Relaxed point defects in ZnTiCs2S4 (Fddd)

Each is one defect in a periodic cell, named by the atoms that it adds and removes. Nearby atoms may have rearranged, and its site needn't be the most stable one. Unless it was free, the lattice is the bulk crystal's, which may come from another functional.

One S vacancy (Cs12S23Ti6Zn6, charge +2), relaxed in r2SCAN:
47
Lattice="-8.5785 7.0809 0 -8.5785 -7.0809 0 0 7.0809 12.3998" pbc="T T T"
Cs -12.123 -1.881 1.13
Cs -6.456 -1.548 1.068
Cs -9.32 5.174 1.121
S -14.832 0.495 1.833
S -9.324 0.543 1.845
S -9.257 -3.951 1.882
S -3.438 0.524 1.903
S -6.476 3.052 1.88
S -12.318 3.157 2.049
Zn -16.636 1.448 2.704
Ti -7.86 1.755 3.116
Zn -4.996 1.76 3.135
Ti -13.531 1.722 3.163
Zn -10.683 1.834 3.171
Ti -2.129 1.843 3.166
S -6.485 0.399 4.31
S -12.231 0.459 4.364
S -9.222 3.05 4.426
S -3.513 3.084 4.407
S -9.223 7.605 4.37
Cs -6.45 5.188 5.032
Cs -9.377 -1.67 5.071
Cs -11.97 5.471 5.058
Cs -5.037 1.769 7.51
Cs -10.691 1.783 7.577
Cs -7.927 8.836 7.645
S -7.827 -0.464 8.047
S -13.648 4.023 7.95
S -7.925 4.023 8.041
S -4.945 6.628 8.02
S -2.213 4.007 8.053
S -10.681 6.639 8.066
Ti -15.024 5.294 9.258
Zn -12.167 5.291 9.264
Ti -9.301 5.316 9.294
Zn -6.433 5.331 9.274
Ti -3.58 5.324 9.294
Zn -0.726 5.309 9.301
S -10.68 3.994 10.521
S -13.65 6.567 10.539
S -7.926 6.637 10.523
S -7.809 11.069 10.518
S -4.965 4.037 10.555
S -2.2 6.611 10.559
Cs -7.855 1.788 11.01
Cs -10.772 8.832 11.063
Cs -4.982 8.874 11.079

One S vacancy (Cs12S23Ti6Zn6, charge +1, atomic moments summing to 0.7 μB), loosely relaxed in r2SCAN:
47
Lattice="-8.5785 7.0809 0 -8.5785 -7.0809 0 0 7.0809 12.3998" pbc="T T T"
Cs -6.429 -1.616 1.132
Cs -12.098 -1.871 1.187
Cs -9.307 5.22 1.188
S -14.956 0.373 1.684
S -9.304 0.536 1.864
S -3.412 0.556 1.867
S -6.463 3.053 1.877
S -9.21 -3.928 1.968
S -12.246 3.213 1.967
Zn -16.486 1.533 2.87
Ti -13.504 1.608 2.896
Ti -7.853 1.756 3.117
Zn -4.972 1.761 3.125
Zn -10.718 1.846 3.185
Ti -2.091 1.836 3.173
S -6.463 0.403 4.309
S -12.265 0.531 4.416
S -9.199 3.05 4.429
S -3.503 3.073 4.413
S -9.243 7.591 4.394
Cs -9.421 -1.636 5.024
Cs -6.421 5.261 4.985
Cs -12.026 5.375 4.986
Cs -10.726 1.781 7.528
Cs -5.044 1.766 7.482
Cs -7.906 8.835 7.591
S -7.834 -0.461 8.049
S -13.659 4.017 7.983
S -7.932 4.032 8.044
S -2.22 4.006 8.056
S -10.69 6.632 8.058
S -4.959 6.632 8.056
Ti -15.032 5.299 9.271
Zn -12.175 5.297 9.267
Ti -9.311 5.32 9.296
Zn -6.449 5.331 9.295
Ti -3.592 5.314 9.303
Zn -0.732 5.309 9.3
S -10.689 3.996 10.522
S -4.979 4.016 10.547
S -13.654 6.577 10.541
S -7.943 6.633 10.541
S -7.82 11.068 10.52
S -2.21 6.605 10.559
Cs -7.884 1.781 11.057
Cs -10.785 8.853 11.133
Cs -4.997 8.872 11.107

One Cs vacancy (Cs11S24Ti6Zn6, charge -1), relaxed in r2SCAN:
47
Lattice="-8.5785 7.0809 0 -8.5785 -7.0809 0 0 7.0809 12.3998" pbc="T T T"
Cs -6.567 -1.995 1.086
Cs -9.153 5.529 1.088
Cs -12.148 -1.773 1.253
S -9.253 0.471 1.827
S -6.468 3.068 1.833
S -9.372 -4.008 1.949
S -14.928 0.472 1.94
S -3.507 0.464 1.87
S -12.207 3.077 1.878
Zn -5.01 1.745 3.1
Zn -10.709 1.784 3.106
Ti -7.86 1.766 3.072
Zn -16.437 1.771 3.158
Ti -13.563 1.783 3.168
Ti -2.154 1.751 3.169
S -6.508 0.45 4.33
S -9.21 3.074 4.339
S -12.161 0.505 4.419
S -3.559 3.02 4.421
S -14.954 3.085 4.406
S -9.339 7.527 4.399
Cs -9.326 -1.773 4.906
Cs -6.394 5.307 4.905
Cs -12.148 5.308 4.961
Cs -7.861 8.845 7.452
Cs -10.536 1.755 7.611
Cs -5.186 1.774 7.608
S -7.778 -0.654 7.919
S -7.943 4.185 7.916
S -2.221 3.955 7.99
S -4.916 6.657 7.989
S -13.567 3.93 8.093
S -10.731 6.681 8.091
Zn -0.709 5.238 9.24
Ti -3.57 5.304 9.222
Zn -6.428 5.369 9.232
Ti -15.003 5.227 9.286
Ti -9.293 5.386 9.285
Zn -12.149 5.307 9.354
S -4.967 4.04 10.47
S -2.175 6.567 10.475
S -7.888 6.696 10.5
S -7.827 10.993 10.5
S -10.606 4.053 10.561
S -13.69 6.558 10.563
Cs -4.938 8.816 11.137
Cs -10.783 8.877 11.136

One Zn vacancy (Cs12S24Ti6Zn5, charge -2), relaxed in r2SCAN:
47
Lattice="-8.5785 7.0809 0 -8.5785 -7.0809 0 0 7.0809 12.3998" pbc="T T T"
Cs -12.154 -1.768 1.333
Cs -6.484 -1.932 1.401
Cs -9.241 5.476 1.402
S -9.487 -3.965 1.821
S -14.82 0.43 1.818
S -9.219 0.466 1.844
S -3.587 0.456 1.837
S -12.142 3.092 1.835
S -6.51 3.08 1.845
Ti -13.6 1.77 3.097
Zn -10.728 1.772 3.098
Ti -7.864 1.771 3.1
Zn -5.003 1.772 3.101
Ti -2.129 1.775 3.1
S -12.142 0.457 4.365
S -6.51 0.464 4.356
S -14.815 3.117 4.374
S -9.22 3.077 4.355
S -3.588 3.088 4.367
S -9.487 7.509 4.373
Cs -9.244 -1.933 4.794
Cs -6.483 5.479 4.794
Cs -12.152 5.312 4.865
Cs -7.863 8.855 7.194
Cs -10.73 1.763 7.389
Cs -4.998 1.779 7.391
S -7.817 -0.49 8.028
S -7.912 4.034 8.022
S -13.636 3.997 8.068
S -2.2 4.01 8.051
S -10.668 6.629 8.071
S -4.953 6.616 8.052
Ti -15.013 5.311 9.299
Zn -12.151 5.311 9.297
Ti -9.291 5.311 9.299
Zn -6.437 5.311 9.298
Ti -3.577 5.311 9.299
Zn -0.716 5.311 9.3
S -10.668 3.993 10.525
S -4.953 4.007 10.545
S -13.635 6.626 10.528
S -2.2 6.612 10.549
S -7.912 6.588 10.575
S -7.816 11.112 10.572
Cs -4.998 8.844 11.209
Cs -10.729 8.859 11.208
Cs -7.865 1.771 11.402

One Zn vacancy (Cs12S24Ti6Zn5, charge -1, atomic moments summing to 0.6 μB), relaxed in r2SCAN:
47
Lattice="-8.5785 7.0809 0 -8.5785 -7.0809 0 0 7.0809 12.3998" pbc="T T T"
Cs -12.152 -1.768 1.326
Cs -6.425 -1.795 1.309
Cs -9.302 5.338 1.31
S -3.506 0.542 1.773
S -12.219 3.004 1.776
S -9.242 0.471 1.856
S -6.482 3.076 1.86
S -9.338 -3.901 1.978
S -14.968 0.366 1.976
Ti -13.655 1.772 3.099
Zn -10.754 1.771 3.098
Ti -7.862 1.772 3.099
Zn -4.97 1.772 3.098
Ti -2.071 1.772 3.099
S -14.968 3.177 4.222
S -9.338 7.444 4.22
S -6.481 0.469 4.338
S -9.244 3.072 4.341
S -12.219 0.539 4.422
S -3.507 3.002 4.424
Cs -9.301 -1.795 4.888
Cs -12.153 5.312 4.871
Cs -6.425 5.339 4.888
Cs -7.865 8.853 7.212
Cs -10.701 1.768 7.453
Cs -5.031 1.776 7.452
S -7.815 -0.472 8.048
S -13.636 4.015 8.043
S -7.916 4.018 8.043
S -2.201 4.013 8.045
S -10.671 6.613 8.046
S -4.954 6.616 8.049
Ti -15.014 5.312 9.299
Zn -12.153 5.312 9.299
Ti -9.293 5.311 9.299
Zn -6.433 5.312 9.298
Ti -3.578 5.312 9.299
Zn -0.72 5.311 9.298
S -4.954 4.008 10.549
S -7.814 11.095 10.55
S -10.672 4.011 10.552
S -13.635 6.609 10.555
S -7.916 6.606 10.554
S -2.201 6.611 10.552
Cs -5.031 8.849 11.145
Cs -10.701 8.856 11.145
Cs -7.865 1.771 11.386

One Ti vacancy (Cs12S24Ti5Zn6, charge -4), loosely relaxed in r2SCAN:
47
Lattice="-8.5785 7.0809 0 -8.5785 -7.0809 0 0 7.0809 12.3998" pbc="T T T"
Cs -12.153 -1.77 1.392
Cs -6.604 -1.286 1.526
Cs -9.124 4.828 1.523
S -9.575 0.365 1.629
S -6.155 3.178 1.631
S -9.3 -3.989 1.837
S -15.003 0.453 1.834
S -3.412 0.47 1.829
S -12.313 3.076 1.832
Zn -16.439 1.771 3.099
Ti -13.609 1.771 3.1
Zn -10.5 1.772 3.098
Zn -5.228 1.772 3.101
Ti -2.117 1.772 3.099
S -12.313 0.468 4.367
S -15.003 3.089 4.365
S -3.415 3.072 4.367
S -9.301 7.534 4.363
S -6.153 0.361 4.566
S -9.572 3.177 4.568
Cs -9.124 -1.286 4.675
Cs -6.604 4.834 4.671
Cs -12.152 5.312 4.806
Cs -4.968 1.738 7.309
Cs -10.767 1.807 7.311
Cs -7.866 8.853 7.312
S -13.644 4.018 8.049
S -2.198 4.037 8.027
S -4.955 6.595 8.036
S -7.821 -0.438 8.09
S -7.911 3.987 8.082
S -10.666 6.612 8.055
Ti -15.027 5.312 9.299
Zn -12.154 5.312 9.299
Ti -9.283 5.312 9.299
Zn -6.428 5.311 9.298
Ti -3.577 5.311 9.299
Zn -0.723 5.311 9.298
S -10.666 4.012 10.543
S -13.644 6.605 10.549
S -7.91 6.637 10.514
S -7.821 11.061 10.508
S -4.956 4.028 10.563
S -2.197 6.585 10.571
Cs -7.867 1.771 11.287
Cs -10.768 8.816 11.287
Cs -4.966 8.886 11.288

One Ti vacancy (Cs12S24Ti5Zn6, charge -3, atomic moments summing to 0.6 μB), loosely relaxed in r2SCAN:
47
Lattice="-8.5785 7.0809 0 -8.5785 -7.0809 0 0 7.0809 12.3998" pbc="T T T"
Cs -12.151 -1.769 1.378
Cs -6.563 -1.432 1.457
Cs -9.162 4.972 1.454
S -9.517 0.346 1.72
S -6.212 3.201 1.72
S -9.309 -3.988 1.849
S -14.99 0.449 1.844
S -3.439 0.474 1.835
S -12.292 3.075 1.834
Zn -16.436 1.771 3.099
Ti -13.603 1.772 3.099
Zn -10.574 1.771 3.099
Zn -5.163 1.771 3.1
Ti -2.122 1.772 3.1
S -12.293 0.468 4.364
S -14.991 3.093 4.354
S -3.44 3.07 4.363
S -9.308 7.531 4.35
S -6.211 0.34 4.478
S -9.517 3.196 4.477
Cs -9.161 -1.429 4.743
Cs -6.563 4.976 4.741
Cs -12.15 5.311 4.82
Cs -4.967 1.734 7.34
Cs -10.766 1.811 7.34
Cs -7.866 8.853 7.352
S -13.643 4.025 8.04
S -2.202 4.032 8.027
S -10.666 6.608 8.049
S -4.953 6.604 8.037
S -7.823 -0.444 8.082
S -7.909 3.996 8.072
Ti -15.026 5.312 9.299
Zn -12.154 5.312 9.298
Ti -9.284 5.312 9.299
Zn -6.423 5.312 9.298
Ti -3.578 5.312 9.299
Zn -0.728 5.311 9.299
S -10.667 4.016 10.548
S -7.908 6.628 10.524
S -7.823 11.067 10.516
S -4.953 4.02 10.561
S -13.642 6.598 10.557
S -2.201 6.591 10.571
Cs -7.866 1.771 11.247
Cs -10.767 8.813 11.257
Cs -4.966 8.889 11.257

One interstitial S atom (Cs12S25Ti6Zn6, charge -2), relaxed in r2SCAN:
49
Lattice="-8.5785 7.0809 0 -8.5785 -7.0809 0 0 7.0809 12.3998" pbc="T T T"
S -1.745 1.506 0.539
Cs -9.494 5.337 1.166
Cs -12.024 -1.876 1.277
Cs -6.57 -1.779 1.35
S -9.312 0.531 1.82
S -15.023 0.613 1.805
S -12.285 3.109 1.785
S -6.586 3.062 1.879
S -3.958 0.114 2.33
S -9.209 -3.431 2.583
Ti -2.128 1.72 2.75
Zn -10.81 1.827 3.024
Ti -13.609 1.794 3.081
Ti -8.012 1.856 3.13
Zn -16.453 1.931 3.205
Zn -5.17 1.748 3.302
S -9.348 7.463 4.106
S -3.589 3.114 4.167
S -12.219 0.444 4.263
S -9.422 3.207 4.288
S -14.821 3.017 4.529
S -6.819 0.64 4.593
Cs -6.472 5.315 4.701
Cs -12.134 5.32 5.039
Cs -9.572 -1.612 5.205
Cs -4.915 1.798 7.29
Cs -10.695 1.775 7.414
Cs -7.765 8.747 7.353
S -4.813 6.386 7.779
S -7.875 4.007 7.907
S -10.622 6.649 8.03
S -7.676 -0.589 8.074
S -2.047 3.737 8.068
S -13.515 3.902 8.108
Zn -6.332 5.248 9.147
Ti -3.475 5.151 9.135
Ti -9.192 5.332 9.207
Zn -0.601 5.148 9.259
Ti -14.903 5.194 9.348
Zn -12.048 5.284 9.292
S -2.14 6.527 10.3
S -7.752 6.612 10.411
S -10.507 4.043 10.498
S -4.887 3.968 10.463
S -13.539 6.523 10.584
S -7.717 10.97 10.568
Cs -7.659 1.778 11.015
Cs -10.679 8.788 11.162
Cs -4.806 8.603 11.501

One interstitial S atom (Cs12S25Ti6Zn6, charge -1, atomic moments summing to 0.6 μB), relaxed in r2SCAN:
49
Lattice="-8.5785 7.0809 0 -8.5785 -7.0809 0 0 7.0809 12.3998" pbc="T T T"
S -1.942 1.818 0.653
Cs -12.095 -1.871 1.232
Cs -9.421 5.408 1.223
Cs -6.499 -1.788 1.262
S -15.022 0.505 1.849
S -9.296 0.453 1.848
S -12.269 3.05 1.8
S -6.543 3.004 1.843
S -9.192 -3.644 2.26
S -3.813 0.078 2.262
Ti -2.232 1.705 2.952
Zn -10.786 1.773 3.047
Ti -13.601 1.746 3.094
Ti -7.963 1.791 3.11
Zn -5.128 1.693 3.208
Zn -16.443 1.821 3.191
S -3.596 3.09 4.23
S -12.213 0.422 4.305
S -9.357 3.148 4.277
S -9.383 7.527 4.268
S -6.701 0.557 4.516
S -14.876 3.019 4.458
Cs -6.48 5.294 4.794
Cs -9.422 -1.743 5.038
Cs -12.149 5.239 5.036
Cs -10.648 1.746 7.417
Cs -4.935 1.768 7.378
Cs -7.769 8.798 7.402
S -7.849 4.003 7.943
S -4.838 6.482 7.885
S -7.709 -0.566 8.033
S -2.082 3.851 8.05
S -10.61 6.643 7.983
S -13.536 3.923 8.108
Ti -3.488 5.219 9.199
Ti -9.2 5.338 9.195
Zn -6.345 5.275 9.201
Ti -14.919 5.249 9.323
Zn -0.619 5.208 9.272
Zn -12.057 5.322 9.259
S -7.797 6.625 10.438
S -2.133 6.562 10.406
S -4.888 3.987 10.494
S -10.537 4.057 10.469
S -13.544 6.592 10.534
S -7.721 11.055 10.591
Cs -7.741 1.769 11.083
Cs -10.651 8.811 11.153
Cs -4.902 8.738 11.259

One interstitial Cs atom (Cs13S24Ti6Zn6, charge +1), loosely relaxed in r2SCAN:
49
Lattice="-8.5785 7.0809 0 -8.5785 -7.0809 0 0 7.0809 12.3998" pbc="T T T"
Cs -9.681 -5.652 0.142
Cs -9.455 4.951 1.149
Cs -12.397 -1.713 1.398
Cs -6.597 -1.728 1.359
S -9.386 0.516 1.803
S -12.39 3.079 1.78
S -15.351 0.704 1.896
S -6.605 3.067 1.87
S -3.545 0.668 2.155
S -9.572 -3.549 2.534
Zn -10.907 1.778 3.046
Ti -8.013 1.771 3.1
Ti -13.777 1.861 3.095
Zn -5.181 1.886 3.272
Zn -16.619 1.981 3.429
Ti -2.339 2.023 3.569
S -12.414 0.489 4.271
S -9.419 3.08 4.309
S -6.662 0.483 4.386
S -14.97 3.193 4.487
S -3.874 3.257 4.647
S -9.505 7.773 4.717
Cs -12.21 5.296 4.935
Cs -6.697 5.405 4.902
Cs -9.519 -1.476 5.187
Cs -4.749 1.542 7.41
Cs -10.609 1.769 7.38
Cs -7.67 8.787 7.512
S -4.769 6.475 7.834
S -7.515 -0.68 8.001
S -1.997 3.787 8.007
S -7.674 3.918 7.961
S -10.497 6.412 7.972
S -13.434 3.772 8.09
Ti -3.383 5.214 9.099
Zn -0.498 5.131 9.192
Ti -9.074 5.181 9.222
Zn -6.219 5.275 9.2
Ti -14.798 5.097 9.315
Zn -11.933 5.109 9.255
S -1.996 6.579 10.224
Cs -6.948 1.758 10.538
S -10.411 3.881 10.514
S -7.736 6.529 10.459
S -4.693 4.135 10.577
S -13.379 6.361 10.568
S -7.67 10.961 10.566
Cs -10.588 8.687 11.016
Cs -5.016 8.664 11.132

One interstitial Zn atom (Cs12S24Ti6Zn7, charge +2), relaxed in r2SCAN:
49
Lattice="-8.5785 7.0809 0 -8.5785 -7.0809 0 0 7.0809 12.3998" pbc="T T T"
Zn -9.277 -1.792 0.257
Cs -5.778 -1.798 1.33
Cs -9.275 5.32 1.311
Cs -12.758 -1.738 1.354
S -3.337 0.723 1.651
S -6.634 2.86 1.676
S -9.208 -3.614 1.782
S -9.336 0.096 1.751
S -15.061 0.636 1.894
S -12.05 2.933 1.918
Zn -4.986 1.78 2.941
Ti -7.83 1.454 2.955
Ti -2.138 2.087 2.964
Zn -10.737 1.477 3.135
Zn -16.378 2.066 3.131
Ti -13.558 1.775 3.16
S -6.319 0.304 4.164
S -3.641 3.218 4.195
S -9.146 2.664 4.331
S -9.39 7.931 4.305
S -12.306 0.32 4.377
S -14.816 3.211 4.394
Cs -9.264 -1.753 5.009
Cs -11.967 5.341 5.094
Cs -6.586 5.273 5.075
Cs -10.798 1.577 7.433
Cs -4.984 1.764 7.442
Cs -7.777 9.042 7.426
S -7.78 -0.491 8.044
S -2.21 4.055 8.017
S -13.442 4.1 8.224
S -5.137 6.522 8.221
S -8.068 3.904 8.339
S -10.502 6.713 8.352
Ti -3.598 5.253 9.344
Zn -0.713 5.315 9.298
Ti -14.975 5.368 9.357
Zn -6.426 5.08 9.497
Zn -12.141 5.526 9.506
Ti -9.282 5.306 9.599
S -4.866 3.822 10.593
S -2.228 6.565 10.581
S -13.696 6.779 10.615
S -7.78 11.136 10.577
S -10.733 4.263 11.05
S -7.826 6.333 11.053
Cs -5.009 8.851 11.052
Cs -7.938 1.655 11.203
Cs -10.625 8.971 11.202

One interstitial Zn atom (Cs12S24Ti6Zn7, charge +1, atomic moments summing to 0.8 μB), loosely relaxed in r2SCAN:
49
Lattice="-8.5785 7.0809 0 -8.5785 -7.0809 0 0 7.0809 12.3998" pbc="T T T"
Zn -9.276 -1.776 0.213
Cs -5.861 -1.774 1.345
Cs -9.272 5.319 1.315
Cs -12.677 -1.765 1.361
S -3.358 0.68 1.701
S -6.604 2.887 1.727
S -9.232 -3.668 1.829
S -9.307 0.139 1.819
S -15.034 0.611 1.891
S -12.073 2.955 1.916
Ti -7.84 1.508 3.011
Zn -4.976 1.776 2.999
Ti -2.118 2.03 3.01
Zn -10.723 1.534 3.146
Zn -16.395 2.001 3.144
Ti -13.559 1.775 3.166
S -6.34 0.333 4.228
S -3.607 3.198 4.246
S -9.369 7.84 4.338
S -12.285 0.354 4.395
S -9.167 2.752 4.362
S -14.842 3.178 4.407
Cs -9.266 -1.764 5.009
Cs -11.978 5.345 5.094
Cs -6.568 5.271 5.086
Cs -4.993 1.767 7.446
Cs -10.766 1.627 7.471
Cs -7.811 8.988 7.466
S -7.788 -0.506 8.046
S -2.209 4.055 8.03
S -7.962 3.867 8.184
S -13.474 4.076 8.228
S -5.098 6.551 8.222
S -10.616 6.759 8.198
Zn -0.713 5.31 9.313
Ti -9.286 5.311 9.355
Ti -3.593 5.267 9.354
Ti -14.983 5.353 9.363
Zn -6.445 5.099 9.464
Zn -12.13 5.521 9.481
S -4.869 3.849 10.592
S -2.214 6.574 10.594
S -13.707 6.761 10.614
S -7.791 11.121 10.589
S -10.692 4.323 10.986
S -7.871 6.292 10.984
Cs -5 8.853 11.087
Cs -7.922 1.742 11.171
Cs -10.648 8.879 11.179

One interstitial Ti atom (Cs12S24Ti7Zn6, charge +4), loosely relaxed in r2SCAN:
49
Lattice="-8.5785 7.0809 0 -8.5785 -7.0809 0 0 7.0809 12.3998" pbc="T T T"
Cs -5.246 -1.519 0.567
Cs -12.503 -1.756 1.06
Cs -9.075 5.355 1.194
S -15.048 0.806 1.741
S -6.585 2.704 1.665
S -11.883 2.904 1.722
S -3.118 0.784 1.8
S -9.222 -0.078 2.016
S -9.365 -3.388 2.179
Ti -7.832 -1.785 2.911
Zn -4.904 1.761 2.862
Ti -13.551 2.001 2.913
Ti -7.839 1.46 3.029
Zn -16.428 2.03 3.086
Zn -10.771 1.684 3.326
Ti -2.145 2.084 3.326
S -14.908 3.731 3.868
S -6.467 -0.11 3.985
S -12.517 0.719 4.443
S -9.064 2.632 4.479
S -3.826 3.027 4.459
S -9.231 8.032 4.555
Cs -6.609 5.371 5.01
Cs -11.727 5.292 5.165
Cs -9.947 -1.611 5.548
Cs -5.18 1.583 7.432
Cs -10.866 1.78 7.715
Cs -7.774 8.834 7.699
S -8.11 4.011 7.937
S -13.708 4.168 7.973
S -4.935 6.435 7.964
S -10.679 6.727 8.148
S -8.034 -0.46 8.184
S -2.166 3.765 8.166
Zn -6.51 5.164 9.16
Ti -3.66 5.07 9.251
Ti -9.351 5.314 9.322
Ti -15.102 5.359 9.325
Zn -12.228 5.409 9.304
Zn -0.798 5.193 9.462
S -5.085 3.655 10.259
S -13.742 6.695 10.538
S -10.781 4.061 10.569
S -7.839 6.445 10.603
S -7.784 11.053 10.625
S -2.438 6.32 10.717
Cs -5 8.907 10.837
Cs -8.026 1.831 11.034
Cs -10.66 8.736 11.071

One interstitial Ti atom (Cs12S24Ti7Zn6, charge +2, atomic moments summing to 1.6 μB), relaxed in r2SCAN:
49
Lattice="-8.5785 7.0809 0 -8.5785 -7.0809 0 0 7.0809 12.3998" pbc="T T T"
Cs -12.078 -1.694 1.285
Cs -9.346 5.173 1.289
S -9.246 -4.287 1.446
Cs -6.418 -1.8 1.401
S -3.582 0.695 1.433
S -14.88 0.271 1.875
S -9.202 0.474 1.873
S -12.219 2.991 1.872
S -6.542 3.197 1.869
Ti -2.13 1.741 2.926
Zn -16.431 1.519 3.01
Zn -4.989 1.95 3.005
Ti -13.595 1.689 3.114
Ti -7.824 1.779 3.11
Zn -10.709 1.734 3.157
S -6.302 0.5 4.241
S -15.114 2.971 4.244
S -3.379 3.161 4.158
S -9.467 7.397 4.16
S -12.211 0.474 4.431
S -9.204 2.998 4.425
Cs -9.207 -1.625 5.008
Cs -12.211 5.095 5.004
Cs -6.421 5.273 5.012
Cs -4.785 1.764 7.327
Cs -8.009 8.797 7.334
Cs -10.693 1.75 7.431
S -7.653 -0.346 8.071
S -13.727 3.841 8.08
S -2.225 4.365 8.103
S -10.57 6.201 8.083
S -5.072 6.744 8.246
S -7.721 3.833 8.253
Zn -12.154 5.02 9.291
Ti -14.976 5.295 9.302
Zn -0.638 5.558 9.295
Ti -9.232 4.996 9.437
Ti -3.566 5.586 9.442
Zn -6.4 5.295 9.506
S -13.456 6.438 10.55
S -2.073 6.958 10.645
S -7.907 11.244 10.57
S -10.723 3.628 10.65
S -4.746 4.234 10.781
S -8.059 6.364 10.767
Cs -7.154 1.746 11.137
Cs -5.652 8.835 11.126
Cs -10.691 8.833 11.153
Ti -10.697 1.75 12.223

One interstitial Ti atom (Cs12S24Ti7Zn6, charge +3, atomic moments summing to 0.8 μB), loosely relaxed in r2SCAN:
49
Lattice="-8.5785 7.0809 0 -8.5785 -7.0809 0 0 7.0809 12.3998" pbc="T T T"
Cs -12.053 -1.645 1.296
Cs -9.365 5.128 1.301
S -9.236 -4.43 1.377
Cs -6.417 -1.798 1.441
S -3.59 0.841 1.368
S -14.866 0.213 1.892
S -9.18 0.502 1.863
S -12.236 2.969 1.861
S -6.551 3.26 1.88
Ti -2.127 1.744 2.919
Zn -16.399 1.436 3.034
Zn -5.012 2.046 3.027
Ti -13.592 1.661 3.118
Ti -7.818 1.812 3.111
Zn -10.705 1.74 3.154
S -6.265 0.552 4.245
S -15.141 2.929 4.249
S -3.33 3.168 4.155
S -9.507 7.399 4.159
S -12.198 0.47 4.437
S -9.208 3.009 4.43
Cs -9.163 -1.593 5.003
Cs -12.247 5.069 4.998
Cs -6.417 5.275 5.079
Cs -4.751 1.75 7.334
Cs -8.049 8.817 7.344
Cs -10.696 1.748 7.379
S -7.639 -0.34 8.045
S -13.752 3.837 8.053
S -2.274 4.422 8.087
S -10.528 6.136 8.073
S -7.715 3.796 8.3
S -5.091 6.762 8.293
Zn -12.191 5.043 9.219
Zn -0.613 5.531 9.218
Ti -14.98 5.297 9.295
Ti -9.236 4.94 9.469
Zn -6.404 5.279 9.544
Ti -3.57 5.629 9.471
S -13.441 6.43 10.532
S -7.929 11.251 10.547
S -10.841 3.593 10.672
S -1.968 6.987 10.668
S -4.711 4.28 10.823
S -8.094 6.3 10.809
Cs -7.056 1.73 11.173
Cs -10.689 8.832 11.152
Cs -5.75 8.845 11.156
Ti -10.698 1.747 12.099

One interstitial Ti atom (Cs12S24Ti7Zn6, charge +1, atomic moments summing to 2.3 μB), loosely relaxed in r2SCAN:
49
Lattice="-8.5785 7.0809 0 -8.5785 -7.0809 0 0 7.0809 12.3998" pbc="T T T"
Cs -12.076 -1.739 1.283
Cs -9.339 5.223 1.289
Cs -6.413 -1.798 1.356
S -9.249 -4.276 1.476
S -3.576 0.687 1.468
S -14.869 0.304 1.87
S -9.212 0.461 1.873
S -12.2 3.009 1.871
S -6.547 3.172 1.86
Zn -16.431 1.556 3.017
Ti -2.126 1.744 2.983
Zn -4.981 1.929 3.01
Ti -13.583 1.711 3.112
Ti -7.828 1.765 3.108
Zn -10.704 1.738 3.153
S -6.324 0.481 4.246
S -3.428 3.164 4.209
S -9.409 7.404 4.215
S -15.082 2.998 4.253
S -12.207 0.485 4.43
S -9.2 2.992 4.428
Cs -9.226 -1.664 5.001
Cs -12.181 5.139 4.999
Cs -6.418 5.277 5.003
Cs -4.799 1.794 7.355
Cs -8.005 8.77 7.36
Cs -10.695 1.747 7.472
S -7.664 -0.356 8.087
S -13.725 3.848 8.093
S -2.189 4.298 8.096
S -10.612 6.264 8.082
S -7.741 3.838 8.201
S -5.06 6.727 8.195
Zn -12.145 5.032 9.311
Ti -14.981 5.292 9.317
Zn -0.661 5.547 9.314
Ti -9.254 5.013 9.4
Ti -3.551 5.556 9.403
Zn -6.402 5.286 9.457
S -10.693 3.656 10.639
S -13.477 6.443 10.571
S -2.116 6.923 10.636
S -7.902 11.231 10.585
S -4.772 4.2 10.741
S -8.034 6.381 10.729
Cs -7.206 1.766 11.115
Cs -10.691 8.829 11.136
Cs -5.602 8.806 11.105
Ti -10.697 1.747 12.24

S in place of one Cs atom (Cs11S25Ti6Zn6, charge +1), relaxed in r2SCAN:
48
Lattice="-8.5785 7.0809 0 -8.5785 -7.0809 0 0 7.0809 12.3998" pbc="T T T"
Cs -6.576 -2.027 1.165
Cs -12.093 -1.826 1.425
Cs -9.127 5.453 1.379
S -14.914 0.488 1.935
S -9.196 0.461 1.859
S -3.495 0.462 1.925
S -12.195 3.095 1.868
S -6.42 3.063 1.883
S -9.345 -4.029 1.971
Zn -10.687 1.794 3.07
Ti -7.833 1.778 3.108
Zn -16.409 1.762 3.194
Ti -13.544 1.783 3.159
Zn -4.983 1.753 3.181
Ti -2.121 1.752 3.21
S -9.209 3.138 4.286
S -12.127 0.47 4.36
S -6.504 0.484 4.424
S -9.311 7.517 4.435
S -3.516 3.027 4.48
S -14.913 3.056 4.46
Cs -9.265 -1.741 4.831
Cs -12.182 5.384 4.807
Cs -6.393 5.292 4.89
Cs -10.975 2.254 7.175
Cs -7.855 8.73 7.424
Cs -5.028 1.714 7.509
S -2.179 3.999 7.868
S -4.908 6.72 7.946
S -7.837 4.049 8.048
S -13.856 4.318 8.073
S -10.68 6.585 8.111
S -8.01 -0.409 8.356
Ti -3.512 5.413 9.064
Ti -9.27 5.261 9.333
Zn -6.398 5.395 9.282
Zn -12.149 5.358 9.405
Zn -9.278 11.803 9.359
Ti -15.016 5.361 9.64
S -9.113 0.722 9.736
S -10.691 3.938 10.522
S -4.707 4.261 10.512
S -1.975 6.522 10.57
S -7.89 6.613 10.555
S -7.77 10.941 10.739
S -13.596 6.559 10.83
Cs -10.758 8.729 11.307
Cs -4.957 8.749 11.326
